Relaxed surfaces of Rb2Ba3RhTa3O13 (Cmcm)

Miller indices refer to the conventional cell with roughly a = 5.7 Å, b = 38.6 Å, c = 5.7 Å. A slab's termination, or an adsorbate's site, needn't be the most stable one. Unless it was free, the lattice is the bulk crystal's, which may come from another functional.

A (010) slab (6 Ba, 26 O, 4 Rb, 2 Rh and 6 Ta atoms), relaxed in r2SCAN+rVV10:
44
Lattice="5.6937 0 0 0 5.6939 0 0 0 32.7292" pbc="T T F"
Rb 0 1.423 7.961
Rb 2.847 4.27 7.964
O 2.847 1.423 8.293
O 0 4.27 8.339
Ta 2.847 1.423 10.122
Ta 0 4.27 10.181
O 1.431 0.008 10.313
O 4.263 0.008 10.313
O 1.431 2.839 10.313
O 4.263 2.839 10.313
Ba 0 1.423 12.342
O 2.847 1.423 12.33
O 0 4.27 12.266
Ba 2.847 4.27 12.342
O 1.449 0.025 14.332
O 4.245 0.025 14.332
Ta 2.847 1.423 14.347
O 1.449 2.822 14.332
O 4.245 2.822 14.332
Rh 0 4.27 14.318
O 2.847 1.423 16.333
Ba 0 1.423 16.365
O 0 4.27 16.396
Ba 2.847 4.27 16.365
Rh 2.847 1.423 18.411
O 1.398 2.872 18.397
O 4.296 2.872 18.397
Ta 0 4.27 18.383
O 1.398 5.669 18.397
O 4.296 5.669 18.397
Ba 0 1.423 20.387
O 0 4.27 20.4
Ba 2.847 4.27 20.387
O 2.847 1.423 20.464
O 1.416 2.855 22.416
O 4.278 2.855 22.416
O 1.416 5.686 22.416
O 4.278 5.686 22.416
Ta 2.847 1.423 22.548
Ta 0 4.27 22.607
O 2.847 1.423 24.39
O 0 4.27 24.436
Rb 0 1.423 24.765
Rb 2.847 4.27 24.768

A (201) slab (30 Ba, 130 O, 20 Rb, 10 Rh and 30 Ta atoms), relaxed in r2SCAN+rVV10:
220
Lattice="12.7318 0 0 -6.3659 19.3627 0 0 0 28.6543" pbc="T T F"
O -3.448 12.338 7.689
O -3.513 15.432 7.71
O 9.673 2.378 7.882
O 2.152 7.606 8.056
O 8.262 7.618 8.064
O 2.227 15.727 8.053
Rb 3.728 17.966 8.251
O 9.948 5.495 8.409
Rb 3.975 1.413 8.512
Ba 3.813 13.801 8.605
Ba 3.896 5.745 8.72
Rh 10.057 7.531 8.657
O -2.601 9.536 8.666
Ba 3.808 9.539 8.684
O -2.526 18.068 8.717
Ta 10.362 3.742 8.831
Ta -2.404 11.37 8.78
Ta -2.361 16.256 8.804
O -0.631 11.862 9.143
O -0.566 15.651 9.052
O -0.545 3.593 9.226
O 5.535 7.651 9.215
O 5.717 11.715 9.188
O 5.661 15.632 9.17
O 5.722 3.697 9.321
O -0.602 7.513 9.266
Ba 7.717 13.789 9.431
O 1.423 1.755 9.589
Ba 7.489 9.479 9.649
Rb -5.171 18.18 9.599
Rb 7.625 1.389 9.667
Ba 7.481 5.783 9.709
Ta 1.217 7.654 9.661
Ta 1.357 15.879 9.659
O 1.37 5.5 9.785
O 1.29 9.616 9.831
O 1.344 17.724 9.802
Rh 1.252 11.741 9.89
O 1.396 13.737 9.864
Ta 1.289 3.524 10.108
O 3.23 11.695 10.346
O -3.222 11.781 10.417
O 3.192 3.648 10.464
O 9.535 3.604 10.51
O -3.11 15.701 10.458
O 3.122 7.618 10.575
O 9.636 7.556 10.588
O 3.213 15.713 10.578
Ta 5.141 15.936 10.95
Ta 5.158 11.717 11.037
O 5.132 17.79 10.96
Ta 5.164 3.514 11.115
O 5.076 9.719 11.085
Ba -1.157 13.744 11.139
O 5.088 13.709 11.074
Rb 11.497 1.266 11.221
O 5.122 1.653 11.152
O 5.063 5.604 11.192
Rh 5.059 7.643 11.159
Ba -1.171 9.526 11.205
Rb -1.113 18.216 11.221
Ba -1.201 5.741 11.283
O 7.061 7.644 11.743
O 0.661 11.633 11.745
O 6.984 11.714 11.72
O 7.036 15.71 11.674
O 0.649 3.535 11.837
O 0.646 7.585 11.751
O 0.589 15.727 11.778
O 7.032 3.655 11.857
O -3.819 17.697 12.299
Rb 2.556 18.06 12.305
Rb 2.593 1.257 12.427
O 8.92 1.632 12.384
Ta 8.888 7.658 12.437
Ba 2.553 9.639 12.368
O 8.924 9.632 12.37
Rh -3.811 11.72 12.378
Ba 2.57 13.713 12.354
O -3.794 13.779 12.365
Ta -3.831 15.852 12.379
Ta 8.902 3.468 12.503
O 8.915 5.627 12.452
Ba 2.563 5.709 12.467
O 10.819 3.629 13.037
O -1.853 11.687 12.973
O 4.449 11.711 12.952
O -1.92 15.741 13.049
O 4.553 15.766 13.01
O 4.411 3.671 13.106
O -1.954 7.637 13.105
O 4.476 7.662 13.177
Ba 6.347 9.712 13.648
O 0.008 13.68 13.619
Ba 6.37 13.683 13.586
Ta 0.017 15.936 13.647
Rb 6.388 18.096 13.611
Rb 6.367 1.313 13.719
O -0.027 1.625 13.737
O -0.011 5.547 13.735
Ba 6.331 5.653 13.716
Rh 0.011 7.615 13.732
O 0.013 9.686 13.682
Ta -0.002 11.675 13.678
O 0.024 17.772 13.705
Ta -0.041 3.475 13.874
O 8.246 7.665 14.308
O 1.868 11.71 14.281
O 8.305 11.697 14.346
O 1.943 15.739 14.263
O -4.497 15.765 14.279
O 1.876 3.624 14.392
O 8.316 3.598 14.375
O 1.952 7.653 14.373
Ta 3.861 15.887 14.781
O 3.795 1.591 14.949
Rh 3.808 11.747 14.922
Ba -2.512 13.71 14.938
O 3.83 13.816 14.92
O 3.846 17.738 14.917
Rb -2.548 18.05 14.936
Rb 10.163 1.266 15.043
Ta 3.803 3.427 15.007
O 3.811 5.683 15.035
Ta 3.821 7.687 14.977
Ba -2.528 9.65 15.006
O 3.806 9.677 14.972
Ba 10.181 5.679 15.068
O -0.656 11.701 15.477
O 5.774 11.726 15.549
O -0.592 15.691 15.548
O -0.733 3.596 15.645
O 5.739 3.621 15.605
O 5.732 15.734 15.617
O -0.63 7.652 15.703
O 5.672 7.676 15.682
Ta 7.663 11.705 16.217
Ba 1.256 13.653 16.187
O 7.637 13.735 16.202
Ta -5.082 15.895 16.151
Rb 1.227 18.106 16.227
Rb 1.264 1.303 16.349
Ta 7.651 3.511 16.275
Ba 1.249 5.65 16.3
O 7.614 5.584 16.289
Rh 7.631 7.642 16.276
Ba 1.267 9.724 16.286
O 7.627 9.731 16.284
O -5.101 17.731 16.27
O 7.638 1.665 16.355
O -3.212 15.708 16.797
O 3.171 15.828 16.817
O 3.231 3.636 16.876
O 9.568 7.649 16.934
O 3.159 7.73 16.909
O -3.242 11.719 16.911
O 3.174 11.778 16.903
O 9.515 3.652 16.98
Rb 4.932 1.147 17.433
Ba 4.99 9.836 17.449
Ba 5.02 13.622 17.371
Rb 5.054 18.096 17.434
Ba 4.976 5.619 17.515
Rh -1.24 11.72 17.495
O -1.243 13.759 17.462
Ta -1.344 15.849 17.539
O -1.302 17.71 17.503
O -1.269 5.654 17.58
Ta -1.338 7.645 17.618
O -1.257 9.643 17.569
O 11.419 1.573 17.694
Ta 11.411 3.426 17.705
O 0.606 3.65 18.076
O 0.697 11.745 18.08
O 6.915 11.807 18.066
O 7.016 15.759 18.145
O 6.929 3.662 18.197
O 7.041 7.582 18.238
O 0.627 15.715 18.19
O 0.589 7.668 18.308
Ta 2.53 15.839 18.546
O 2.424 5.626 18.791
Rh 2.567 7.621 18.764
O 2.53 9.746 18.823
O 2.476 1.639 18.852
Ba -3.662 13.579 18.945
O 2.449 13.863 18.869
Ta 2.463 3.484 18.995
Ba 9.062 9.884 19.005
Ta 2.602 11.709 18.994
Rb -3.805 17.973 18.987
Rb 8.991 1.182 19.056
O 2.396 17.607 19.065
Ba 8.834 5.574 19.224
O -1.902 15.666 19.333
O -1.715 11.712 19.439
O 4.421 11.85 19.388
O 4.365 15.769 19.428
O 10.891 3.73 19.484
O 4.451 7.501 19.511
O -1.897 7.647 19.466
O 4.386 3.712 19.602
Ta 6.18 3.107 19.85
Ta 6.189 15.621 19.823
O 6.345 1.294 19.937
Ta 6.223 7.993 19.874
Ba -0.077 13.618 19.934
Ba 0.007 5.561 20.05
Ba 0.011 9.824 19.97
O 6.421 9.827 19.989
Rh 6.495 11.832 19.998
Rb -0.156 17.95 20.143
O 6.603 13.867 20.245
Rb 0.091 1.397 20.403
O 1.593 3.636 20.601
O 8.289 11.745 20.591
O 1.668 11.757 20.599
O 6.879 16.985 20.772
O 7.332 3.93 20.944
O 7.267 7.024 20.965

A (131) slab (18 Ba, 78 O, 12 Rb, 6 Rh and 18 Ta atoms), relaxed in r2SCAN+rVV10:
132
Lattice="8.0522 0 0 -2.0132 20.2826 0 0 0 27.412" pbc="T T F"
O 5.032 11.776 7.941
O 1.006 5.134 8.122
O 5.032 5.221 8.15
Rb -1.008 20.237 8.183
Rb 3.021 20.203 8.15
O 1.007 15.707 8.57
Ba 2.958 6.855 8.665
Ba 7.106 6.855 8.666
Ta 5.032 13.425 8.712
O -1.051 13.591 8.734
O 3.063 13.592 8.734
Rh 1.006 13.798 8.83
O 5.033 15.532 8.831
O 5.032 2.447 9.215
O 1.006 8.86 9.214
O 1.006 2.445 9.32
O 5.032 8.744 9.257
O 5.032 18.938 9.444
O 1.007 18.959 9.503
Ta 1.006 4.229 9.726
Ta 5.032 4.211 9.689
Ba -1.038 10.728 9.693
Ba 3.051 10.728 9.693
Ta 1.008 17.142 9.844
O -1.002 17.097 9.94
O 3.015 17.097 9.939
Ta 5.034 17.121 9.861
O 3.026 4.408 10.002
O 7.039 4.408 10.002
O 1.007 12.61 10.337
O 5.032 12.89 10.51
O 1.006 6.309 10.591
O 5.033 6.325 10.65
Rb 3.039 1.565 11.004
Rb 7.026 1.565 11
Ta 5.033 8.24 11.099
Rh 1.006 8.263 11.113
O 3.052 8.256 11.136
O 7.013 8.256 11.136
Ba -1.037 14.612 11.242
Ba 3.05 14.613 11.242
O 1.007 10.232 11.703
O 5.032 10.188 11.681
O 1.007 16.587 11.686
O 5.032 16.619 11.708
O 5.032 3.703 11.84
O 1.006 3.759 11.911
Ba 3.022 5.713 12.413
Ba 7.043 5.713 12.413
Ta 1.007 12.042 12.421
O -0.965 12.094 12.366
O 2.978 12.094 12.366
Rh 5.033 12.113 12.42
Rb -1.021 18.722 12.367
Rb 3.035 18.729 12.367
O 1.006 14.02 12.918
O 5.033 7.684 13.097
O 5.033 14.107 13.075
O 1.005 1.186 13.171
O 5.034 1.204 13.175
O 1.006 7.616 13.173
Ta 1.006 2.967 13.621
Ta 5.033 3.015 13.597
O -0.994 15.976 13.63
O 3.007 15.975 13.631
Ba 3.07 9.542 13.706
Ba 6.995 9.542 13.706
O 3.007 3.108 13.782
O 7.058 3.109 13.781
Ta 1.007 16.116 13.791
Ta 5.032 16.068 13.815
O 1.007 11.467 14.239
O 1.008 17.898 14.241
O 5.032 17.879 14.237
O 5.032 4.977 14.337
O 5.033 11.4 14.315
O 1.007 5.064 14.494
Rb 3.034 0.362 15.045
Rb 7.03 0.355 15.045
Ta 1.006 7.042 14.991
O 2.978 6.99 15.046
Rh 5.033 6.97 14.992
O 7.087 6.99 15.046
Ba -1.009 13.371 14.999
Ba 3.022 13.371 14.999
O 1.007 15.325 15.501
O 5.033 15.381 15.572
O 1.006 2.497 15.726
O 5.033 2.464 15.704
O 1.006 8.852 15.709
O 5.033 8.895 15.731
Ba 3.05 4.471 16.17
Ba 7.016 4.471 16.17
O -1.039 10.828 16.276
Rh 1.007 10.821 16.299
O 3.052 10.827 16.276
Ta 5.033 10.844 16.313
Rb -1.026 17.519 16.408
Rb 3.039 17.519 16.412
O 1.007 12.775 16.821
O 5.033 12.759 16.762
O 5.033 6.194 16.902
O 1.006 6.473 17.075
O -1.013 14.675 17.41
O 3.027 14.676 17.41
O 3.015 1.987 17.472
O 7.05 1.987 17.473
Ta 1.005 1.942 17.568
Ta 5.031 1.963 17.551
Ba 3.051 8.356 17.719
Ba 7.015 8.356 17.719
Ta 1.007 14.855 17.686
Ta 5.033 14.873 17.723
O 1.006 0.125 17.909
O 5.033 0.146 17.968
O 1.007 16.639 18.092
O 1.007 10.224 18.198
O 5.033 10.34 18.155
O 5.033 16.637 18.197
O 5.032 3.552 18.581
Rh 1.007 5.286 18.582
O 3.064 5.493 18.678
O 7.002 5.492 18.678
Ta 5.033 5.659 18.7
Ba -0.945 12.228 18.747
Ba 2.959 12.229 18.746
O 1.006 3.376 18.842
Rb 1.008 19.129 19.229
O 1.007 13.949 19.29
O 5.033 13.863 19.262
Rb 5.031 19.163 19.262
O 5.033 7.308 19.471

A (111) slab (18 Ba, 78 O, 12 Rb, 6 Rh and 18 Ta atoms), relaxed in r2SCAN+rVV10:
132
Lattice="8.0522 0 0 2.013 19.467 0 0 0 27.9136" pbc="T T F"
Ba 6.925 10.325 8.047
O 8.923 12.229 8.146
O 5.225 12.269 8.085
Ba 3.16 13.964 8.307
Ba 7.033 14.157 8.364
O 9.111 16.041 8.479
O 5.02 16.075 8.49
Rb 3.047 18.534 8.603
Rb 7.045 18.553 8.642
O 1.009 2.097 8.989
O 5.028 2.055 9.031
O 3.034 3.992 9.37
O 7.028 3.988 9.377
Ta 1.004 3.848 9.53
Ta 5.027 3.808 9.517
O 5.034 5.938 9.458
O 1.005 5.851 9.627
O 6.965 7.953 9.588
Rh 1.002 7.847 9.789
O 3.055 7.863 9.815
O 5.046 9.817 9.797
Ta 4.989 7.843 9.887
O 8.996 9.94 9.88
Ta 9.114 11.902 10.005
Rh 5.041 11.941 10.066
O 7.082 11.925 10.148
O 2.99 11.985 10.073
O 9.062 13.932 10.324
O 5.051 13.976 10.322
Ta 9.092 16.128 10.337
Ta 5.039 16.11 10.365
O 3.031 15.914 10.516
O 7.068 15.938 10.477
O 9.085 17.977 10.549
O 5.036 17.958 10.594
Rb 7.052 1.391 11.049
Rb 3.009 1.386 11.064
O 1.007 3.653 11.393
O 5.024 3.723 11.372
Ba 2.989 5.707 11.609
Ba 7.069 5.723 11.592
O 0.951 7.739 11.748
O 5.088 7.685 11.73
Ba 2.982 9.766 11.879
Ba 7.081 9.765 11.931
O 9.093 11.725 12.098
O 4.992 11.695 12.194
Ba 3.014 13.74 12.275
Ba 7.068 13.726 12.262
O 5.053 15.761 12.524
O 9.06 15.787 12.509
Rb 3.007 18.091 12.687
Rb 7.077 18.103 12.674
O 0.992 1.474 13.205
O 5.037 1.535 13.158
O 2.999 3.499 13.383
O 7.055 3.516 13.368
Ta 0.997 3.281 13.488
Ta 5.031 3.35 13.501
O 5.026 5.436 13.592
O 1.008 5.524 13.556
O 2.983 7.517 13.729
Ta 1.013 7.526 13.814
Rh 5.032 7.485 13.803
O 7.084 7.505 13.795
O 1.007 9.503 13.932
O 5.032 9.548 13.982
Ta 5.026 11.525 14.099
O 7.007 11.546 14.119
Rh 9.059 11.565 14.11
O 3.056 11.534 14.185
O 9.065 13.614 14.321
O 5.031 13.526 14.357
Ta 9.061 15.7 14.413
Ta 5.042 15.769 14.426
O 7.037 15.535 14.546
O 3.04 15.551 14.531
O 5.047 17.577 14.709
O 9.055 17.516 14.756
Rb 7.014 0.947 15.239
Rb 3.033 0.96 15.226
O 0.987 3.29 15.389
O 5.031 3.263 15.404
Ba 3.026 5.311 15.638
Ba 7.023 5.325 15.652
O 1.047 7.356 15.72
O 4.999 7.326 15.815
Ba 3.058 9.285 16.035
Ba 7.01 9.286 15.983
O 5.088 11.312 16.165
O 9.003 11.365 16.184
Ba 3.05 13.344 16.304
Ba 7.022 13.328 16.321
O 9.068 15.327 16.541
O 5.032 15.398 16.52
Rb 3.03 17.664 16.849
Rb 7.04 17.659 16.865
O 1.003 1.092 17.319
O 5.006 1.074 17.365
O 3.009 3.137 17.397
O 7.024 3.112 17.436
Ta 1 2.941 17.549
Ta 5 2.923 17.576
O 0.988 5.075 17.592
O 5.03 5.119 17.59
Rh 0.998 7.11 17.848
O 3.049 7.065 17.841
O 7.01 7.126 17.766
Ta 4.978 7.148 17.909
O 5.095 9.111 18.034
Ta 9.103 11.208 18.027
O 0.993 9.234 18.116
O 2.984 11.188 18.099
Rh 5.037 11.203 18.125
O 7.126 11.098 18.325
O 5.035 13.199 18.286
Ta 5.036 15.202 18.384
Ta 9.065 15.242 18.397
O 9.058 13.112 18.455
O 3.005 15.058 18.544
O 7.063 15.063 18.537
O 5.03 16.953 18.925
O 9.064 16.996 18.883
Rb 2.992 0.517 19.311
Rb 7.046 0.498 19.272
O 1.019 2.976 19.423
O 4.98 3.01 19.435
Ba 7.058 4.894 19.549
Ba 2.879 5.086 19.606
O 0.815 6.781 19.829
O 5.169 6.822 19.768
Ba 7.166 8.726 19.867

A (111) slab (18 Ba, 78 O, 12 Rb, 6 Rh and 18 Ta atoms), relaxed in r2SCAN+rVV10 with the first 48 atoms held:
132
Lattice="8.0522 0 0 2.013 19.467 0 0 0 27.616" pbc="T T F"
O 5.033 17.925 11.652
O 9.059 17.969 11.657
Rb 3.02 1.364 11.955
Rb 7.046 1.38 11.956
O 1.006 3.717 12.21
O 5.033 3.72 12.189
Ba 3.02 5.732 12.409
Ba 7.046 5.732 12.409
O 5.033 7.717 12.579
O 1.007 7.709 12.65
Ba 3.02 9.734 12.825
Ba 7.046 9.734 12.825
O 9.059 11.758 12.999
O 5.033 11.75 13.07
Ba 3.02 13.735 13.241
Ba 7.046 13.735 13.241
O 9.059 15.75 13.439
O 5.033 15.747 13.461
Rb 3.02 18.087 13.693
Rb 7.046 18.103 13.695
O 1.007 1.498 13.992
O 5.033 1.542 13.997
Ta 1.007 3.321 14.182
Ta 5.033 3.379 14.188
O 3.009 3.51 14.202
O 7.057 3.51 14.202
O 5.033 5.448 14.403
O 1.007 5.512 14.41
Ta 1.007 7.519 14.618
O 2.984 7.505 14.617
Rh 5.033 7.49 14.615
O 7.082 7.505 14.617
O 1.007 9.494 14.824
O 5.033 9.556 14.83
O 3.056 11.546 15.037
Ta 5.033 11.532 15.036
O 7.01 11.546 15.037
Rh 9.059 11.561 15.039
O 5.033 13.538 15.244
O 9.059 13.602 15.251
O 3.03 15.54 15.452
O 7.035 15.54 15.452
Ta 5.033 15.73 15.472
Ta 9.059 15.672 15.466
O 9.059 17.509 15.657
O 5.033 17.553 15.662
Rb 7.046 0.948 15.959
Rb 3.02 0.964 15.961
Rb 3.01 2.288 7.865
Rb 7.055 2.283 7.87
O 1.006 4.215 8.235
O 5.033 4.25 8.256
Ba 2.943 6.197 8.503
Ba 7.122 6.196 8.503
O 1.006 8.146 8.521
O 5.032 8.103 8.62
Ba 3.019 10.173 8.898
Ba 7.046 10.173 8.898
O 5.033 12.153 8.933
O 9.059 12.156 9.036
Ba 3.093 14.161 9.333
Ba 6.972 14.16 9.333
O 5.033 16.116 9.494
O 9.058 16.09 9.509
Rb 3.035 18.311 9.728
Rb 7.031 18.304 9.721
O 1.01 1.938 9.839
O 5.03 1.918 9.812
Ta 1.007 3.797 10.139
Ta 5.032 3.765 10.123
O 3.025 3.935 10.201
O 7.04 3.933 10.201
O 1.006 5.878 10.384
O 5.033 5.937 10.405
Rh 1.006 7.928 10.56
O 3.052 7.932 10.564
Ta 5.033 7.937 10.576
O 7.013 7.932 10.564
O 5.033 9.9 10.76
O 9.059 9.973 10.77
O 2.986 11.946 10.975
O 7.079 11.946 10.976
Rh 5.033 11.959 10.975
Ta 9.059 11.965 10.994
O 9.058 13.923 11.218
O 5.033 13.978 11.209
Ta 5.033 16.084 11.44
Ta 9.059 16.135 11.435
O 3.012 15.911 11.457
O 7.053 15.911 11.457
O 1.006 3.193 16.19
O 5.033 3.3 16.179
Ba 3.009 5.357 16.453
Ba 7.056 5.357 16.453
O 1.007 7.296 16.629
O 5.033 7.231 16.658
Ba 3.021 9.313 16.927
Ba 7.045 9.313 16.927
O 5.031 11.285 17.033
O 9.061 11.362 17.083
Ba 3.031 13.292 17.267
Ba 7.034 13.287 17.273
O 5.045 15.326 17.451
O 9.051 15.279 17.473
O 3.04 3.23 18.029
O 7.026 3.228 18.03
Ta 5.034 3.094 18.072
Ta 1.008 3.2 18.162
O 5.031 1.316 18.357
O 1.006 5.099 18.461
Ta 5.033 7.122 18.54
Rb 7.034 17.888 18.451
O 5.033 5.102 18.582
Rh 1.007 7.121 18.594
O 3.075 7.09 18.614
O 6.991 7.09 18.614
O 5.033 9.012 18.822
O 1.008 9.149 18.806
Ta 9.06 11.099 18.946
O 2.965 11.083 19.019
Rh 5.034 11.09 18.989
O 7.102 11.08 19.018
O 1.009 1.651 19.065
O 5.034 13.067 19.186
Ta 5.023 15.056 19.334
O 9.057 12.998 19.428
O 3.009 14.908 19.417
O 7.059 14.919 19.377
Ta 9.067 15.087 19.359
O 5.057 16.662 20.15
O 9.04 16.69 20.151
Rb 3.038 18.508 20.303

A (111) slab (18 Ba, 78 O, 12 Rb, 6 Rh and 18 Ta atoms), relaxed in r2SCAN+rVV10 with the first 46 atoms held:
132
Lattice="8.0522 0 0 2.013 19.467 0 0 0 27.9072" pbc="T T F"
O 1.007 9.494 11.948
O 5.033 9.556 11.955
O 3.056 11.546 12.161
Ta 5.033 11.532 12.16
O 7.01 11.546 12.161
Rh 9.059 11.561 12.163
O 5.033 13.538 12.369
O 9.059 13.602 12.375
O 3.03 15.54 12.577
O 7.035 15.54 12.577
Ta 5.033 15.73 12.596
Ta 9.059 15.672 12.59
O 9.059 17.509 12.781
O 5.033 17.553 12.786
Rb 7.046 0.948 13.083
Rb 3.02 0.964 13.085
O 1.007 3.303 13.317
O 5.033 3.301 13.339
Ba 3.02 5.316 13.538
Ba 7.046 5.315 13.538
O 1.007 7.3 13.708
O 5.033 7.293 13.779
Ba 3.02 9.317 13.954
Ba 7.046 9.317 13.954
O 5.033 11.342 14.128
O 9.059 11.334 14.199
Ba 3.02 13.319 14.37
Ba 7.046 13.319 14.37
O 5.033 15.333 14.568
O 9.059 15.331 14.59
Rb 3.02 17.687 14.824
Rb 7.046 17.671 14.822
O 1.007 1.126 15.126
O 5.033 1.082 15.121
Ta 5.033 2.905 15.311
Ta 1.007 2.962 15.317
O 3.031 3.094 15.33
O 7.035 3.094 15.331
O 1.007 5.032 15.532
O 5.033 5.096 15.539
Rh 1.007 7.074 15.744
O 3.056 7.088 15.746
Ta 5.033 7.102 15.747
O 7.01 7.088 15.746
O 1.007 9.14 15.959
O 5.033 9.078 15.953
O 4.799 14.308 7.531
O 8.986 10.362 7.755
O 8.951 14.094 7.98
Ta 9.164 12.104 8.246
O 3.002 12.239 8.242
O 6.988 12.181 8.244
Rh 5.152 12.617 8.291
O 4.979 17.749 8.374
O 8.967 17.75 8.387
Ta 5.031 15.971 8.648
O 6.968 15.8 8.711
Ta 9.06 15.961 8.671
O 2.953 15.842 8.752
Rb 3.028 1.525 8.908
Rb 7.026 1.513 8.901
O 1.009 3.822 9.383
O 5.033 3.757 9.357
Ba 3.086 5.714 9.604
Ba 6.978 5.72 9.601
O 5.037 7.75 9.667
O 1.014 7.669 9.765
Ba 3.053 9.643 9.8
Ba 7.076 9.669 9.782
O 5.022 11.702 10.101
O 9.056 11.868 10.115
Ba 3.008 13.723 10.483
Ba 7.085 13.722 10.486
O 4.998 15.687 10.56
O 9.011 15.73 10.564
Rb 2.996 18.102 10.648
Rb 7.049 18.102 10.645
O 1.005 1.48 10.973
O 5.035 1.495 11.016
Ta 1.005 3.323 11.206
Ta 5.033 3.349 11.215
O 3.015 3.514 11.338
O 7.051 3.516 11.338
O 1.009 5.525 11.545
O 5.033 5.474 11.494
Ta 1.008 7.518 11.687
O 2.99 7.512 11.695
Rh 5.036 7.516 11.687
O 7.081 7.512 11.691
O 2.984 11.123 16.216
Rh 5.03 11.118 16.22
O 7.076 11.122 16.213
Ta 9.058 11.116 16.22
O 9.057 13.11 16.362
O 5.032 13.16 16.413
O 3.014 15.118 16.569
O 7.05 15.12 16.569
Ta 5.032 15.286 16.692
Ta 9.06 15.312 16.701
O 5.031 17.139 16.891
O 9.061 17.154 16.934
Rb 3.017 0.533 17.262
Rb 7.069 0.533 17.259
O 1.055 2.904 17.343
O 5.067 2.947 17.347
Ba 2.981 4.913 17.422
Ba 7.057 4.911 17.424
O 1.01 6.766 17.792
O 5.044 6.932 17.806
Ba 2.989 8.965 18.125
Ba 7.012 8.991 18.107
O 9.051 10.965 18.142
O 5.028 10.885 18.24
Ba 3.088 12.914 18.306
Ba 6.979 12.92 18.303
O 9.057 14.812 18.525
O 5.033 14.877 18.55
Rb 3.039 17.121 19.006
Rb 7.037 17.11 19
Ta 1.005 2.673 19.236
O 3.097 2.835 19.196
O 7.113 2.792 19.155
Ta 5.035 2.663 19.259
O 1.099 0.884 19.521
O 5.087 0.886 19.533
Rh 4.914 6.017 19.616
O 7.064 6.396 19.666
Ta 0.901 6.53 19.662
O 3.077 6.453 19.663
O 1.114 4.54 19.927
O 1.08 8.272 20.152
O 5.267 4.327 20.377
